Tetragonal Zn5OSe4 from first principles

Zn5OSe4 was built from Cd5OS4 (I-4m2; itself a constructed crystal) by replacing S by Se, then replacing Cd by Zn.

We optimised the atoms and lattice with plane-wave HSE06 in our DFT code, keeping the symmetry. For comparison we relaxed it with r2SCAN (our DFT code) and the machine-learned potential MACE-MPA-0+D3(BJ).

Computing times, on virtual CPUs of a shared AMD EPYC server
Method | k-points | One run
HSE06 (our DFT code) | 4×4×4 | 3.7 min on 2 CPUs
r2SCAN (our DFT code) | 7×7×7 | 3.2 min on 1 CPU
r2SCAN+D3(BJ) (our DFT code) | 7×7×7 | 76 s on 1 CPU
mTASK (VASP) | 7×7×7 | not given
M06-2X (VASP) | 4×4×4 | not given
MACE-MPA-0+D3(BJ) | n/a | under 1 s on 1 CPU
One run is the wall time to compute the 10-atom cell from scratch, at fixed geometry with those k-points, plus any analysis of its bands, orbitals and charges, which differs between methods. Semilocal runs correct the energies, forces and stresses of HSE06 (our DFT code) for a coarse k-mesh, and a single run's time leaves them out.

The HSE06 k-mesh is coarse, which can put its gap about 0.05 eV off.

{"space_group": "I-4m2 (No. 119)", "abc_angstrom": [3.904, 3.904, 26.686], "angles": [90, 90, 90], "sites": [["O", "2c", 0, 0.5, 0.25], ["Se", "4f", 0, 0.5, 0.0553], ["Se", "4f", 0.5, 0, 0.1655], ["Zn", "2a", 0, 0, 0], ["Zn", "4e", 0, 0, 0.2205], ["Zn", "4e", 0, 0, 0.3894]]}

Property | HSE06 | r2SCAN | MACE-MPA-0+D3(BJ)
Band gap (eV) | 1.96 | 1.46 | n/a
Formation energy (eV/atom) | −0.911 | −0.914 | −0.793
Volume per atom (Å³) | 20.33 | 19.99 | 20.11
Bulk modulus (GPa) | n/a | n/a | 71
Harmonic-mean electron mass (m_e) | n/a | 0.127 | n/a
Harmonic-mean hole mass (m_e) | n/a | 0.31 | n/a

In HSE06 the gap is direct. M06-2X typically makes a semiconductor's gap 2.3 eV too wide. The hybrid M06-2X in the program VASP disagrees on the band gap, giving 4.86 eV. OptB86b-vdW in the program VASP disagrees on the band gap, giving 0.80 eV.

At 0 K, HSE06 finds no imaginary vibration at the zone centre.